Relaxed structures: Fm-3m Cs2PtCl6(110) on F-43m GaAs(110)

1 cell of Cs2PtCl6(110) on 3 of GaAs(110), with [1-10] along [1-1-2]; the film is strained by −3.6% and −3.6% in the plane and +3.3% along its normal. The learned potential PET-MAD placed the film on the substrate, for up to three pairs of terminations. DFT then relaxed up to 6 Å on each side of the interface, with the rest of the substrate held and the rest of the film rigid, and the same atoms of each slab alone.

The interface (36 As, 36 Cl, 12 Cs, 36 Ga and 6 Pt atoms), relaxed in r2SCAN+rVV10:
126
Lattice="3.9949 5.6497 0 -7.9899 5.6497 0 0 0 60.48" pbc="T T F"
As -0.008 1.229 7.073
As -4.003 6.878 7.073
As -0.008 6.878 7.073
Ga -2.005 2.421 7.742
Ga -6 8.071 7.742
Ga -2.005 8.071 7.742
Ga -0.001 0.015 9.226
Ga -3.996 5.665 9.226
Ga -0.001 5.665 9.226
As -5.995 4.246 9.326
As -2 4.246 9.326
As 1.995 4.246 9.326
As -0.001 1.387 11.292
Ga -1.998 2.811 11.324
As -3.996 7.037 11.292
As -0.001 7.037 11.292
Ga -5.993 8.46 11.324
Ga -1.998 8.46 11.324
Ga 0 0 13.305
As -5.992 4.237 13.305
As -1.998 4.237 13.305
As 1.998 4.237 13.305
Ga -3.995 5.65 13.305
Ga 0 5.65 13.305
As 0 1.412 15.303
Ga -1.998 2.825 15.303
Ga 1.998 2.825 15.303
As -3.995 7.062 15.303
As 0 7.062 15.303
Ga -1.998 8.475 15.303
Ga 0 0 17.3
As -5.992 4.237 17.3
As -1.998 4.237 17.3
As 1.998 4.237 17.3
Ga -3.995 5.65 17.3
Ga 0 5.65 17.3
As 0 1.412 19.298
Ga -1.998 2.825 19.298
Ga 1.998 2.825 19.298
As -3.995 7.062 19.298
As 0 7.062 19.298
Ga -1.998 8.475 19.298
Ga 0 0 21.295
As -5.992 4.237 21.295
As -1.998 4.237 21.295
As 1.998 4.237 21.295
Ga -3.995 5.65 21.295
Ga 0 5.65 21.295
As 0 1.412 23.293
Ga -1.998 2.825 23.293
Ga 1.998 2.825 23.293
As -3.995 7.062 23.293
As 0 7.062 23.293
Ga -1.998 8.475 23.293
Ga -0.002 0.007 25.298
As -1.99 4.213 25.317
As 1.999 4.235 25.27
Ga -3.986 5.639 25.28
Ga -0.001 5.649 25.272
As -2.006 9.883 25.303
As -0.011 7.137 27.238
Ga -5.995 8.455 27.247
As 0.008 1.418 27.308
As -3.983 7.068 27.281
Ga -1.97 2.863 27.395
Ga -2.013 8.543 27.368
Ga -0.073 5.307 28.782
Ga -3.983 5.255 28.89
Ga -3.885 11.084 29.127
As 2.004 4.197 29.217
As -1.956 9.679 29.54
As -1.981 4.073 29.565
Cl 1.395 2.832 31.39
Cl 3.436 5.951 31.448
Cl -5.569 5.797 33.033
Pt 0.513 1.506 33.163
Cs -3.467 8.567 33.214
Cl -1.389 2.866 33.275
Cs 0.507 5.72 33.354
Cl 1.509 2.776 34.824
Cl 3.517 5.672 34.941
Cl -2.472 5.785 35.22
Cl -0.571 8.464 35.229
Cs -1.433 2.81 36.871
Cs -5.578 5.737 36.877
Cl 0.391 5.764 36.892
Pt -1.518 7.114 36.891
Cl -3.422 8.462 36.892
Cl -2.454 5.779 38.552
Cl -0.57 8.443 38.551
Cl 1.431 2.79 38.919
Cl 3.538 5.776 38.921
Pt 0.487 1.458 40.589
Cl -1.419 2.803 40.591
Cs 0.453 5.716 40.59
Cl -5.6 5.76 40.589
Cs -3.479 8.5 40.592
Cl 1.428 2.793 42.259
Cl 3.539 5.779 42.26
Cl -2.454 5.777 42.628
Cl -0.566 8.44 42.627
Cs -1.481 2.85 44.3
Cs -5.539 5.716 44.297
Cl 0.392 5.76 44.297
Pt -1.511 7.108 44.297
Cl -3.417 8.452 44.298
Cl -2.454 5.779 45.967
Cl -0.57 8.443 45.966
Cl 1.431 2.79 46.334
Cl 3.538 5.776 46.336
Pt 0.488 1.459 48.004
Cl -1.42 2.807 48.011
Cs 0.433 5.734 48.001
Cl -5.595 5.758 48.006
Cs -3.453 8.484 48.001
Cl 1.431 2.796 49.676
Cl 3.539 5.774 49.678
Cl -2.459 5.763 50.054
Cl -0.558 8.447 50.056
Cs -1.503 2.868 51.713
Cs -5.507 5.698 51.7
Cl 0.399 5.756 51.72
Pt -1.51 7.106 51.731
Cl -3.42 8.459 51.718
Cl -2.454 5.773 53.388
Cl -0.574 8.44 53.39

The strained slab of Fm-3m Cs2PtCl6(110) alone (36 Cl, 12 Cs and 6 Pt atoms), relaxed in r2SCAN+rVV10:
54
Lattice="3.9949 5.6497 0 -7.9899 5.6497 0 0 0 35.84" pbc="T T F"
Cl 1.425 2.799 7.002
Cl 3.538 5.786 7.002
Pt 0.485 1.467 8.653
Cl -1.423 2.817 8.673
Cs 0.487 5.705 8.675
Cl -5.596 5.767 8.671
Cs -3.509 8.53 8.669
Cl 1.439 2.814 10.328
Cl 3.529 5.77 10.329
Cl -2.456 5.781 10.694
Cl -0.566 8.456 10.693
Cs -1.454 2.841 12.36
Cs -5.564 5.746 12.358
Cl 0.395 5.771 12.359
Pt -1.512 7.119 12.36
Cl -3.418 8.467 12.356
Cl -2.454 5.788 14.029
Cl -0.57 8.453 14.028
Cl 1.431 2.799 14.396
Cl 3.538 5.786 14.397
Pt 0.487 1.468 16.066
Cl -1.419 2.812 16.067
Cs 0.453 5.726 16.066
Cl -5.6 5.769 16.066
Cs -3.479 8.509 16.069
Cl 1.427 2.803 17.735
Cl 3.539 5.788 17.736
Cl -2.455 5.786 18.105
Cl -0.566 8.449 18.103
Cs -1.481 2.86 19.776
Cs -5.539 5.726 19.774
Cl 0.392 5.769 19.773
Pt -1.511 7.117 19.773
Cl -3.417 8.462 19.775
Cl -2.454 5.788 21.444
Cl -0.57 8.453 21.443
Cl 1.431 2.799 21.811
Cl 3.538 5.786 21.812
Pt 0.488 1.468 23.48
Cl -1.42 2.817 23.487
Cs 0.433 5.744 23.477
Cl -5.596 5.768 23.482
Cs -3.453 8.493 23.478
Cl 1.431 2.806 25.153
Cl 3.539 5.784 25.155
Cl -2.459 5.772 25.53
Cl -0.559 8.457 25.533
Cs -1.503 2.877 27.189
Cs -5.507 5.708 27.177
Cl 0.399 5.765 27.196
Pt -1.511 7.116 27.207
Cl -3.421 8.469 27.194
Cl -2.455 5.783 28.864
Cl -0.574 8.449 28.866
